Relaxed point defects in AgIn3As2Se2 (P-4m2)

Each is one defect in a periodic cell, named by the atoms that it adds and removes. Nearby atoms may have rearranged, and its site needn't be the most stable one. Unless it was free, the lattice is the bulk crystal's, which may come from another functional.

In in place of one Se atom (Ag6As12In19Se11, charge +2, atomic moments summing to 0.6 μB), relaxed in r2SCAN+rVV10:
48
Lattice="-8.5341 4.267 0 -8.5341 -8.5341 0 4.267 0 12.2529" pbc="T T T"
Ag -8.434 -4.26 0.013
Ag -8.715 -0.092 0.024
Ag -12.811 -3.843 0.414
Ag -4.253 -0.418 0.422
Se -15.097 -4.269 1.531
Se -6.347 -4.252 1.54
Se -10.805 0.006 1.533
Se -6.55 0.021 1.544
Se -2.002 0.007 1.544
Se -10.571 -4.261 1.55
In -10.699 -6.398 3.087
In -6.423 -6.362 3.08
In -10.682 -2.099 3.081
In -6.429 -2.146 3.095
In -2.141 -2.15 3.071
In -6.448 2.147 3.118
As -8.562 -6.4 4.572
As -12.822 -2.154 4.581
As -8.564 -2.133 4.595
As -4.279 -2.094 4.577
As -8.571 2.125 4.609
As -4.298 2.119 4.577
In -12.805 -4.293 6.098
In -8.615 -4.279 6.097
In -4.265 -4.249 6.058
In -8.557 -0.009 6.125
In -4.303 0.012 6.15
In -0.074 0.012 6.096
As -6.439 -4.195 7.585
As -2.162 -4.25 7.632
As 2.086 -0.047 7.61
As -10.708 -4.282 7.67
As -6.444 -0.001 7.664
As -2.161 0.039 7.657
In -5.978 -6.381 8.838
In -10.642 -2.12 9.127
In -2.19 -2.108 9.132
In -6.367 -2.117 9.193
In -6.424 2.122 9.187
In -2.127 2.142 9.231
Se -4.229 -6.379 10.709
Se -8.536 -2.194 10.695
Se -4.268 -2.172 10.71
Se -0.054 -2.041 10.68
Se -4.324 2.001 10.693
In -0.402 2.132 11.701
Ag -4.292 4.186 12.021
Ag -0.056 -4.238 12.08

In in place of one As atom (Ag6As11In19Se12, charge -2), loosely relaxed in r2SCAN+rVV10:
48
Lattice="-8.5341 4.267 0 -8.5341 -8.5341 0 4.267 0 12.2529" pbc="T T T"
Ag -8.535 0.004 0.034
Ag -8.551 -4.293 0.148
Ag -0.017 -0.013 0.064
Se -14.885 -4.329 1.485
Se -10.788 -4.186 1.488
Se -6.313 -4.197 1.49
Se -2.239 -0.07 1.458
Se -10.667 0.004 1.562
Se -6.399 0.011 1.563
In -10.696 -6.401 3.004
In -6.374 -6.403 3.033
In -10.582 -2.136 3.099
In -6.373 -2.128 3.077
In -2.154 -2.119 3.072
In -6.477 2.149 3.098
In -8.549 -6.403 4.593
As -12.727 -2.132 4.557
As -8.47 -2.08 4.625
As -4.264 -2.134 4.615
As -8.59 2.076 4.619
As -4.331 2.138 4.552
In -12.777 -4.265 6.095
In -4.275 -4.297 6.118
In -8.518 -4.23 6.146
In -4.255 0.032 6.113
In 0.021 -0.046 6.14
In -8.533 -0.001 6.174
As -2.16 -4.272 7.676
As -10.675 -4.214 7.679
As -6.377 -4.223 7.697
As -6.372 -0.001 7.675
As -2.141 -0.044 7.671
As 2.178 -0.044 7.667
In -6.369 -6.413 9.134
In -2.12 2.135 9.115
In -10.741 -2.125 9.218
In -6.345 -2.121 9.22
In -2.185 -2.14 9.203
In -6.312 2.133 9.198
Se -8.518 -6.443 10.634
Se 0.019 -2.155 10.631
Se -8.546 -2.108 10.661
Se -4.194 2.119 10.732
Se -4.315 -6.391 10.776
Se -4.261 -2.169 10.803
Ag -8.575 -4.287 12.11
Ag -8.472 0.018 12.207
Ag -0.087 -0.036 12.173

In in place of one As atom (Ag6As11In19Se12, charge -1, atomic moments summing to 0.6 μB), loosely relaxed in r2SCAN+rVV10:
48
Lattice="-8.5341 4.267 0 -8.5341 -8.5341 0 4.267 0 12.2529" pbc="T T T"
Ag -0.04 -0.012 0.064
Ag -8.538 -4.28 0.165
Se -14.88 -4.374 1.441
Se -10.813 -4.117 1.423
Se -6.306 -4.251 1.494
Se -2.23 0.001 1.489
Se -6.428 -0.034 1.571
Se -10.617 0.052 1.576
In -6.336 -6.484 2.987
In -10.728 -6.277 2.953
In -6.363 -2.177 3.073
In -10.593 -2.104 3.077
In -2.143 -2.068 3.08
In -6.465 2.12 3.075
In -8.545 -6.404 4.53
As -12.728 -2.137 4.548
As -4.322 2.135 4.536
As -8.48 -2.152 4.623
As -4.259 -2.135 4.61
As -8.568 2.155 4.636
In -12.784 -4.273 6.07
In -4.28 -4.299 6.1
In -4.252 0.029 6.094
In -8.533 -0.002 6.152
In -8.58 -4.242 6.262
In 0.063 -0.004 6.267
As -2.16 -4.266 7.648
As -6.374 -0.007 7.648
As -6.38 -4.262 7.687
As -10.732 -4.224 7.724
As -2.155 -0.022 7.677
As 2.227 -0.044 7.712
In -6.35 -6.414 9.182
In -10.726 -2.089 9.225
In -6.364 -2.126 9.192
In -2.17 -2.145 9.19
In -6.337 2.097 9.211
In -2.142 2.127 9.167
Se -8.519 -6.478 10.649
Se 0.008 -2.157 10.649
Se -8.537 -2.073 10.66
Se -4.286 -6.381 10.792
Se -4.268 -2.196 10.754
Se -4.229 2.112 10.752
Ag -8.6 -4.284 12.034
Ag -0.087 -0.056 12.218
Ag -4.259 -0.041 12.24
Ag -8.435 0.03 12.25

In in place of one Ag atom (Ag5As12In19Se12, charge +2), loosely relaxed in r2SCAN+rVV10:
48
Lattice="-8.5341 4.267 0 -8.5341 -8.5341 0 4.267 0 12.2529" pbc="T T T"
Ag -4.292 -4.273 0.025
Ag -8.587 -4.244 0.045
In -0.007 -0.003 0.012
Ag -8.511 -0.023 0.071
Se -14.954 -4.269 1.521
Se -6.432 -4.252 1.523
Se -10.74 -4.243 1.52
Se -10.678 -0.001 1.523
Se -6.346 -0.01 1.528
Se -2.128 0.004 1.519
In -10.645 -6.311 3.093
In -6.41 -6.316 3.103
In -2.125 -2.21 3.11
In -10.641 -2.121 3.071
In -6.404 -2.136 3.076
In -6.432 2.056 3.105
As -8.533 -6.408 4.606
As -12.79 -2.142 4.564
As -8.524 -2.128 4.602
As -4.271 -2.127 4.586
As -8.544 2.129 4.623
As -4.269 2.129 4.561
In -12.806 -4.271 6.096
In -8.51 -4.262 6.132
In -4.261 -4.279 6.105
In -4.264 0.008 6.118
In -8.533 -0.013 6.162
In -0.023 0 6.151
As -10.673 -4.273 7.628
As 2.14 -0.002 7.638
As -6.376 -4.256 7.66
As -2.155 -4.268 7.664
As -6.381 0.003 7.664
As -2.158 -0.004 7.676
In -6.438 -6.405 9.137
In -10.588 -2.151 9.14
In -6.371 -2.127 9.191
In -2.151 -2.143 9.2
In -6.471 2.144 9.154
In -2.071 2.148 9.15
Se -8.518 -6.401 10.715
Se -4.255 -6.416 10.732
Se -0.013 -2.168 10.715
Se -8.516 -2.107 10.702
Se -4.266 -2.131 10.736
Se -4.267 2.137 10.741
Ag -8.56 -4.241 12.183
Ag -0.001 -0.023 12.183

Se in place of one As atom (Ag12As23In36Se25, charge +1), relaxed in r2SCAN+rVV10:
96
Lattice="-8.5341 0 12.2529 -12.8011 8.5341 0 -12.8011 -8.5341 0" pbc="T T T"
Ag -17.064 -4.265 0.001
Ag -8.545 -4.266 0.008
Ag -21.35 0 0.002
Ag -17.074 -0.003 0.01
Ag -12.804 0.006 0.002
Ag -4.262 0.002 0.008
Ag -17.075 4.273 0.002
Ag -12.806 4.265 0.003
Ag -8.537 4.267 0.002
Se -19.197 -4.266 1.532
Se -14.911 -4.261 1.536
Se -10.698 -4.262 1.538
Se -23.5 -0.003 1.537
Se -19.215 0.003 1.535
Se -14.935 0.002 1.537
Se -10.668 0.001 1.532
Se -6.399 0.004 1.532
Se -2.109 -0.001 1.538
Se -19.21 4.268 1.535
Se -14.939 4.27 1.534
Se -10.671 4.267 1.535
In -15.034 -6.397 3.012
In -23.366 2.135 3.011
In -23.45 -2.146 3.072
In -19.201 -2.133 3.06
In -14.951 -2.121 3.073
In -10.649 -2.118 3.072
In -6.401 -2.13 3.06
In -19.196 2.135 3.064
In -14.936 2.137 3.07
In -10.661 2.133 3.069
In -6.405 2.136 3.061
In -14.951 6.391 3.073
As -17.077 -6.399 4.618
Se -12.8 -6.4 4.593
As -21.326 -2.142 4.595
As -17.075 -2.126 4.595
As -12.8 -2.129 4.574
As -8.526 -2.126 4.595
As -21.325 2.133 4.62
As -17.07 2.134 4.594
As -12.799 2.134 4.588
As -8.529 2.133 4.594
As -17.076 6.394 4.594
As -12.8 6.397 4.574
In -21.336 -4.274 6.13
In -17.078 -4.249 6.129
In -21.324 -0.02 6.129
In -17.067 0.005 6.13
In -12.802 0.006 6.131
In -8.535 0.005 6.13
In -21.323 4.285 6.129
In -17.067 4.261 6.13
In -12.802 4.261 6.131
In -17.08 8.517 6.128
In -12.801 -4.177 6.191
In -25.605 -0.089 6.19
As -23.47 -4.268 7.656
As -19.203 -4.266 7.66
As -14.948 -4.277 7.668
As -27.752 0.011 7.668
As -23.455 0.011 7.664
As -19.198 0.002 7.662
As -14.934 0.001 7.66
As -10.669 0.001 7.657
As -6.402 0 7.662
As -23.454 4.256 7.665
As -19.197 4.266 7.662
As -14.933 4.266 7.66
In -19.196 -6.4 9.181
In -27.732 -2.142 9.189
In -23.472 -2.141 9.184
In -19.196 -2.133 9.182
In -14.93 -2.125 9.19
In -10.67 -2.125 9.184
In -27.73 2.134 9.21
In -23.469 2.133 9.206
In -19.196 2.134 9.186
In -14.929 2.133 9.189
In -10.675 2.134 9.182
In -19.196 6.399 9.184
Se -21.335 -6.402 10.701
Se -17.07 -6.401 10.722
Se -25.599 -2.132 10.718
Se -21.335 -2.118 10.705
Se -17.066 -2.142 10.716
Se -12.797 -2.132 10.719
Se -25.599 2.13 10.73
Se -21.331 2.133 10.717
Se -17.064 2.134 10.715
Se -12.797 2.131 10.722
Se -21.335 6.384 10.706
Se -17.064 6.4 10.717
Ag -21.338 -4.26 12.217
Ag -17.07 0.001 12.247
Ag -8.539 -0.005 12.219

One Ag vacancy (Ag11As24In36Se24, charge -1), relaxed in r2SCAN+rVV10:
95
Lattice="-8.5341 0 12.2529 -12.8011 8.5341 0 -12.8011 -8.5341 0" pbc="T T T"
Ag -17.066 -4.281 0.01
Ag -8.567 -4.289 0.014
Ag -17.108 0.007 0.02
Ag -8.509 0 0.02
Ag -17.056 4.306 0.01
Ag -8.561 4.282 0.01
Ag -21.514 -0.012 0.131
Ag -4.089 0.029 0.16
Se -19.212 -4.264 1.543
Se -14.908 -4.276 1.529
Se -10.727 -4.285 1.523
Se -23.729 -0.003 1.472
Se -19.261 0.001 1.536
Se -14.95 0.002 1.542
Se -10.67 -0.001 1.537
Se -6.355 0.005 1.535
Se -1.864 0.007 1.477
Se -19.21 4.269 1.537
Se -14.895 4.287 1.523
Se -10.712 4.282 1.531
In -14.913 -6.451 3.034
In -23.487 -2.075 3.033
In -23.492 2.075 3.027
In -14.909 6.46 3.029
In -10.676 -2.156 3.055
In -19.217 -2.129 3.083
In -14.936 -2.149 3.065
In -6.392 -2.13 3.077
In -19.219 2.135 3.077
In -6.391 2.135 3.083
In -14.934 2.158 3.058
In -10.672 2.151 3.059
As -17.043 -6.403 4.586
As -12.798 -6.387 4.613
As -21.362 -2.132 4.591
As -17.073 -2.141 4.602
As -12.804 -2.133 4.601
As -8.541 -2.133 4.586
As -21.365 2.131 4.584
As -17.072 2.143 4.594
As -12.803 2.133 4.598
As -8.538 2.132 4.592
As -17.042 6.409 4.579
As -12.797 6.391 4.611
In -21.346 -4.268 6.134
In -17.069 -4.28 6.146
In -25.605 0.001 6.131
In -21.347 0.002 6.128
In -17.069 0.003 6.131
In -12.797 0.001 6.136
In -8.54 -0.003 6.136
In -4.27 0 6.131
In -21.351 4.266 6.128
In -17.068 4.283 6.133
In -12.794 4.264 6.147
In -12.797 -4.263 6.152
As -23.464 -4.293 7.694
As -19.212 -4.295 7.681
As -14.935 -4.263 7.688
As -27.737 0.002 7.671
As -23.471 0.003 7.679
As -19.208 -0.001 7.665
As -14.939 0 7.668
As -10.67 0 7.671
As -6.399 -0.002 7.661
As -23.464 4.296 7.695
As -19.213 4.288 7.668
As -14.936 4.266 7.678
In -19.265 -6.424 9.244
In -27.758 -2.128 9.205
In -23.469 -2.141 9.196
In -19.202 -2.143 9.188
In -14.914 -2.125 9.215
In -27.758 2.129 9.212
In -23.469 2.145 9.198
In -19.202 2.142 9.183
In -14.917 2.13 9.207
In -10.603 2.113 9.249
In -19.265 6.413 9.232
In -10.606 -2.11 9.252
Se -21.333 -2.17 10.734
Se -29.889 -2.105 10.732
Se -25.609 -2.136 10.728
Se -17.067 -2.143 10.729
Se -12.786 -2.073 10.746
Se -29.886 2.089 10.741
Se -25.607 2.148 10.733
Se -17.068 2.134 10.723
Se -12.788 2.098 10.737
Se -21.33 2.161 10.732
Se -21.333 -6.674 10.811
Se -21.328 6.657 10.802
Ag -21.364 -4.429 12.123
Ag -21.33 4.419 12.126
Ag -21.346 -0.001 12.242
